Relaxed structures: Cu2TeCl6

In Cu2TeCl6, every Cl atom was replaced by F or I. Each began in the structure of Cu2TeCl6, and the atoms and the lattice relaxed within its symmetry.

Cu2TeCl6 (R-3), relaxed in r2SCAN+D3(BJ) (our DFT code):
{"group": "R-3", "cell": {"a": 6.425, "c": 17.909}, "sites": [["Cl", "18f", 0.0019, 0.3447, 0.2502], ["Cu", "6c", 0, 0, 0.2538], ["Te", "3a", 0, 0, 0]]}

Cu2TeCl6 (R-3), relaxed in rVV10 (our DFT code):
{"group": "R-3", "cell": {"a": 6.484, "c": 17.992}, "sites": [["Cl", "18f", 0.007, 0.3489, 0.2491], ["Cu", "6c", 0, 0, 0.2516], ["Te", "3a", 0, 0, 0]]}

Cu2TeCl6 (R-3), relaxed in LDA (GPAW):
{"group": "R-3", "cell": {"a": 6.27, "c": 17.331}, "sites": [["Cl", "18f", 0.0079, 0.6843, 0.5821], ["Cu", "6c", 0, 0, 0.253], ["Te", "3a", 0, 0, 0]]}

Cu2TeCl6 (R-3), relaxed in BEEF-vdW (VASP):
{"group": "R-3", "cell": {"a": 6.654, "c": 19.351}, "sites": [["Cl", "18f", 0, 0.321, 0.0792], ["Cu", "6c", 0, 0, 0.2582], ["Te", "3a", 0, 0, 0]]}

Cu2TeCl6 (R-3), relaxed in r2SCAN+D4 (our DFT code):
{"group": "R-3", "cell": {"a": 6.441, "c": 18.0}, "sites": [["Cl", "18f", 0.0005, 0.6573, 0.2505], ["Cu", "6c", 0, 0, 0.2543], ["Te", "3a", 0, 0, 0]]}

Cu2TeF6 (R-3), unstable to distortion according to a learned potential, relaxed in rVV10 (our DFT code):
{"group": "R-3", "cell": {"a": 6.181, "c": 10.531}, "sites": [["Cu", "6c", 0, 0, 0.2831], ["F", "18f", 0.0006, 0.6622, 0.5906], ["Te", "3a", 0, 0, 0]]}

Cu2TeF6 (R-3), unstable to distortion according to a learned potential, relaxed in LDA (GPAW):
{"group": "R-3", "cell": {"a": 6.014, "c": 9.793}, "sites": [["Cu", "6c", 0, 0, 0.2779], ["F", "18f", 0.0006, 0.6656, 0.5904], ["Te", "3a", 0, 0, 0]]}

Cu2TeI6 (R-3), relaxed in r2SCAN+D3(BJ) (our DFT code):
{"group": "R-3", "cell": {"a": 7.28, "c": 20.738}, "sites": [["Cu", "6c", 0, 0, 0.2592], ["I", "18f", 0.0056, 0.3264, 0.5826], ["Te", "3a", 0, 0, 0]]}

Cu2TeI6 (R-3), relaxed in rVV10 (our DFT code):
{"group": "R-3", "cell": {"a": 7.346, "c": 20.596}, "sites": [["Cu", "6c", 0, 0, 0.2564], ["I", "18f", 0.0042, 0.6854, 0.5808], ["Te", "3a", 0, 0, 0]]}

Cu2TeI6 (R-3), relaxed in LDA (GPAW):
{"group": "R-3", "cell": {"a": 7.118, "c": 19.893}, "sites": [["Cu", "6c", 0, 0, 0.2591], ["I", "18f", 0.0046, 0.6866, 0.5808], ["Te", "3a", 0, 0, 0]]}

Cu2TeI6 (R-3), relaxed in BEEF-vdW (VASP):
{"group": "R-3", "cell": {"a": 7.541, "c": 22.501}, "sites": [["Cu", "6c", 0, 0, 0.2636], ["I", "18f", 0.0019, 0.674, 0.0797], ["Te", "3a", 0, 0, 0]]}

Cu2TeI6 (R-3), relaxed in r2SCAN+D4 (our DFT code):
{"group": "R-3", "cell": {"a": 7.299, "c": 20.888}, "sites": [["Cu", "6c", 0, 0, 0.2596], ["I", "18f", 0.0056, 0.3277, 0.5831], ["Te", "3a", 0, 0, 0]]}
